Relaxed structures: Fm-3m NaF(100) on F-43m ZnS(110)

6 cells of NaF(100) on 3 of ZnS(110), with [011] along [1-1-2]; the film is strained by +2.3% and −3.5% in the plane and +0.4% along its normal. The learned potential PET-MAD placed the film on the substrate, for up to three pairs of terminations. DFT then relaxed up to 6 Å on each side of the interface, with the rest of the substrate held and the rest of the film rigid, and the same atoms of each slab alone.

The interface (48 F, 48 Na, 30 S and 30 Zn atoms), relaxed in r2SCAN+rVV10:
156
Lattice="3.7975 5.3705 0 -7.595 5.3705 0 0 0 50.4" pbc="T T F"
S -3.799 4.121 7.208
S -0.002 4.121 7.208
S -3.799 9.491 7.208
Zn -1.902 3.067 7.774
Zn 1.896 3.067 7.774
Zn -1.902 8.438 7.774
Zn -3.796 5.366 9.149
Zn 0.002 5.366 9.149
Zn -3.796 10.737 9.149
S -1.898 1.343 9.25
S -5.695 6.714 9.25
S -1.898 6.714 9.25
S -3.796 4.047 11.107
S 0.001 4.047 11.107
S -3.796 9.418 11.107
Zn -1.898 2.696 11.156
Zn 1.9 2.696 11.156
Zn -1.898 8.066 11.156
Zn 0 0 13.027
S -1.899 1.343 13.027
Zn -3.798 5.37 13.027
Zn 0 5.37 13.027
S -5.696 6.713 13.027
S -1.899 6.713 13.027
Zn -1.899 2.685 14.926
Zn 1.899 2.685 14.926
S -3.797 4.028 14.926
S 0 4.028 14.926
Zn -1.899 8.056 14.926
S -3.798 9.398 14.926
Zn 0 0 16.825
S -1.899 1.343 16.825
Zn -3.798 5.37 16.825
Zn 0 5.37 16.825
S -5.696 6.713 16.825
S -1.899 6.713 16.825
Zn -1.899 2.685 18.723
Zn 1.899 2.685 18.723
S -3.797 4.028 18.723
S 0 4.028 18.723
Zn -1.899 8.056 18.723
S -3.798 9.398 18.723
Zn -7.588 5.369 20.632
Zn -3.794 5.391 20.577
Zn -0.011 5.355 20.636
S -5.694 6.731 20.628
S -1.895 6.727 20.623
S 1.893 6.693 20.605
Zn -1.889 2.597 22.542
Zn 1.899 2.726 22.527
S -3.766 4.006 22.464
S -0.031 4.007 22.549
Zn -1.891 8.083 22.525
S -3.787 9.432 22.572
Zn -3.777 5.749 23.885
Zn 0.017 0.224 24.323
Zn -0.076 5.469 24.329
S -5.658 6.822 24.448
S 1.849 6.744 24.471
S -1.912 6.843 24.455
F -0.341 4.626 26.253
F -3.671 10.623 26.47
Na -0.152 2.304 26.775
Na -3.323 8.403 26.928
Na -2.709 4.028 27.04
Na 1.767 5 27.054
Na -5.224 5.885 27.117
Na -0.784 6.835 27.103
F -4.92 3.667 27.181
F -2.999 6.208 27.286
F -5.591 8.156 27.288
F -2.332 1.855 27.374
F -0.147 2.282 29.416
Na -4.89 3.617 29.411
F 1.733 4.971 29.424
F -5.265 5.85 29.446
F -0.785 6.714 29.443
F -3.318 8.575 29.419
Na -2.364 1.847 29.509
F -2.648 4.083 29.455
Na -0.461 4.5 29.512
Na -7.453 5.415 29.454
Na -3.024 6.314 29.461
Na -5.529 8.098 29.452
Na -0.149 2.277 31.739
F -4.899 3.62 31.737
Na -2.691 4.076 31.744
Na 1.746 4.964 31.746
F -7.442 5.415 31.743
Na -5.223 5.857 31.734
Na -0.793 6.758 31.74
F -5.533 8.101 31.748
Na -3.315 8.55 31.725
F -2.368 1.833 31.766
F -0.467 4.515 31.761
F -3.009 6.312 31.751
Na -2.371 1.834 34.038
F -0.155 2.281 34.038
Na -4.902 3.624 34.038
F -2.687 4.071 34.038
Na -0.472 4.519 34.038
F 1.743 4.966 34.038
Na -7.434 5.414 34.038
F -5.219 5.862 34.038
Na -3.004 6.309 34.038
F -0.788 6.756 34.038
Na -5.535 8.099 34.038
F -3.32 8.547 34.038
F -2.371 1.834 36.32
Na -0.155 2.281 36.32
F -4.902 3.624 36.32
Na -2.687 4.071 36.32
F -0.472 4.519 36.32
Na 1.743 4.966 36.32
F -7.434 5.414 36.32
Na -5.219 5.862 36.32
F -3.004 6.309 36.32
Na -0.788 6.756 36.32
F -5.535 8.099 36.32
Na -3.32 8.547 36.32
Na -2.371 1.834 38.602
F -0.155 2.281 38.602
Na -4.902 3.624 38.602
F -2.687 4.071 38.602
Na -0.472 4.519 38.602
F 1.743 4.966 38.602
Na -7.434 5.414 38.602
F -5.219 5.862 38.602
Na -3.004 6.309 38.602
F -0.788 6.756 38.602
Na -5.535 8.099 38.602
F -3.32 8.547 38.602
F -2.365 1.837 40.894
Na -0.15 2.285 40.9
F -4.896 3.628 40.894
Na -2.682 4.075 40.9
F -0.466 4.523 40.894
Na 1.748 4.97 40.9
F -7.428 5.418 40.894
Na -5.214 5.865 40.9
F -2.998 6.313 40.894
Na -0.783 6.76 40.9
F -5.529 8.103 40.894
Na -3.315 8.55 40.9
Na -2.372 1.833 43.178
F -0.156 2.281 43.214
Na -4.903 3.623 43.178
F -2.687 4.072 43.214
Na -0.473 4.518 43.178
F 1.743 4.967 43.214
Na -7.435 5.413 43.178
F -5.219 5.862 43.214
Na -3.005 6.308 43.178
F -0.788 6.757 43.214
Na -5.536 8.098 43.178
F -3.32 8.547 43.214

The strained slab of Fm-3m NaF(100) alone (48 F and 48 Na atoms), relaxed in r2SCAN+rVV10:
96
Lattice="3.7975 5.3705 0 -7.595 5.3705 0 0 0 30.24" pbc="T T F"
F -2.371 1.84 7.094
Na -0.156 2.288 7.113
F -4.902 3.63 7.096
Na -2.687 4.078 7.112
F -0.472 4.525 7.097
Na 1.742 4.973 7.112
F -7.434 5.421 7.095
Na -5.219 5.868 7.113
F -3.004 6.316 7.096
Na -0.789 6.762 7.112
F -5.536 8.106 7.095
Na -3.321 8.555 7.11
Na -2.37 1.84 9.395
F -0.155 2.287 9.399
Na -4.902 3.63 9.395
F -2.687 4.077 9.4
Na -0.472 4.524 9.399
F 1.744 4.973 9.399
Na -7.434 5.42 9.397
F -5.219 5.868 9.4
Na -3.003 6.316 9.396
F -0.788 6.763 9.4
Na -5.535 8.105 9.394
F -3.32 8.553 9.399
F -2.37 1.841 11.693
Na -0.155 2.288 11.692
F -4.902 3.631 11.692
Na -2.688 4.078 11.693
F -0.471 4.526 11.693
Na 1.743 4.973 11.693
F -7.433 5.421 11.693
Na -5.218 5.869 11.694
F -3.003 6.316 11.693
Na -0.788 6.764 11.694
F -5.535 8.107 11.692
Na -3.32 8.554 11.692
Na -2.369 1.841 13.986
F -0.154 2.288 13.986
Na -4.901 3.631 13.986
F -2.686 4.079 13.986
Na -0.47 4.526 13.986
F 1.745 4.974 13.986
Na -7.433 5.421 13.986
F -5.217 5.869 13.986
Na -3.002 6.316 13.986
F -0.787 6.764 13.986
Na -5.534 8.107 13.986
F -3.319 8.554 13.986
F -2.369 1.841 16.268
Na -0.154 2.288 16.268
F -4.901 3.631 16.268
Na -2.686 4.079 16.268
F -0.47 4.526 16.268
Na 1.745 4.974 16.268
F -7.433 5.421 16.268
Na -5.217 5.869 16.268
F -3.002 6.316 16.268
Na -0.787 6.764 16.268
F -5.534 8.107 16.268
Na -3.319 8.554 16.268
Na -2.369 1.841 18.55
F -0.154 2.288 18.55
Na -4.901 3.631 18.55
F -2.686 4.079 18.55
Na -0.47 4.526 18.55
F 1.745 4.974 18.55
Na -7.433 5.421 18.55
F -5.217 5.869 18.55
Na -3.002 6.316 18.55
F -0.787 6.764 18.55
Na -5.534 8.107 18.55
F -3.319 8.554 18.55
F -2.363 1.845 20.841
Na -0.149 2.292 20.848
F -4.895 3.635 20.841
Na -2.68 4.082 20.848
F -0.464 4.53 20.841
Na 1.75 4.977 20.848
F -7.426 5.425 20.841
Na -5.212 5.872 20.848
F -2.996 6.32 20.841
Na -0.782 6.767 20.848
F -5.528 8.11 20.841
Na -3.313 8.557 20.848
Na -2.37 1.84 23.126
Na -4.902 3.63 23.126
Na -0.471 4.525 23.126
Na -7.433 5.421 23.126
Na -3.003 6.316 23.126
Na -5.535 8.106 23.126
F -0.154 2.289 23.162
F -2.686 4.079 23.162
F 1.745 4.974 23.162
F -5.217 5.869 23.162
F -0.787 6.764 23.162
F -3.319 8.554 23.162
